Relaxed crystal structures

HfZr2Se6 (P-3m1), relaxed in rev-vdW-DF2:
{"group": "P-3m1", "cell": {"a": 3.755, "c": 18.461}, "sites": [["Hf", "1a", 0, 0, 0], ["Zr", "2c", 0, 0, 0.333], ["Se", "2d", "1/3", "2/3", 0.0853], ["Se", "2d", "1/3", "2/3", 0.4196], ["Se", "2d", "1/3", "2/3", 0.7536]]}

Ge2Sb2Te5 (P-3m1), relaxed in rev-vdW-DF2:
{"group": "P-3m1", "cell": {"a": 4.253, "c": 17.471}, "sites": [["Ge", "2c", 0, 0, 0.3385], ["Sb", "2d", "1/3", "2/3", 0.1154], ["Te", "1a", 0, 0, 0], ["Te", "2d", "1/3", "2/3", 0.4199], ["Te", "2d", "1/3", "2/3", 0.7842]]}

Pb2Bi2Se5 (P-3m1), relaxed in rev-vdW-DF2:
{"group": "P-3m1", "cell": {"a": 4.25, "c": 16.768}, "sites": [["Pb", "2d", "1/3", "2/3", 0.1101], ["Bi", "2c", 0, 0, 0.333], ["Se", "1a", 0, 0, 0], ["Se", "2d", "1/3", "2/3", 0.4239], ["Se", "2d", "1/3", "2/3", 0.7809]]}

GeI2 (R-3m), relaxed in rev-vdW-DF2:
{"group": "R-3m", "cell": {"a": 4.236, "c": 20.818}, "sites": [["Ge", "3a", 0, 0, 0], ["I", "6c", 0, 0, 0.2483]]}

SrPa2O6 (P-3m1), relaxed in rev-vdW-DF2:
{"group": "P-3m1", "cell": {"a": 3.925, "c": 9.46}, "sites": [["Sr", "1a", 0, 0, 0], ["Pa", "2d", "1/3", "2/3", 0.3348], ["O", "2c", 0, 0, 0.287], ["O", "2d", "1/3", "2/3", 0.1195], ["O", "2d", "1/3", "2/3", 0.5776]]}

NdPa2O6 (P-3m1), relaxed in rev-vdW-DF2:
{"group": "P-3m1", "cell": {"a": 3.883, "c": 9.424}, "sites": [["Nd", "1a", 0, 0, 0], ["Pa", "2d", "1/3", "2/3", 0.3338], ["O", "2c", 0, 0, 0.2656], ["O", "2d", "1/3", "2/3", 0.1014], ["O", "2d", "1/3", "2/3", 0.5845]]}
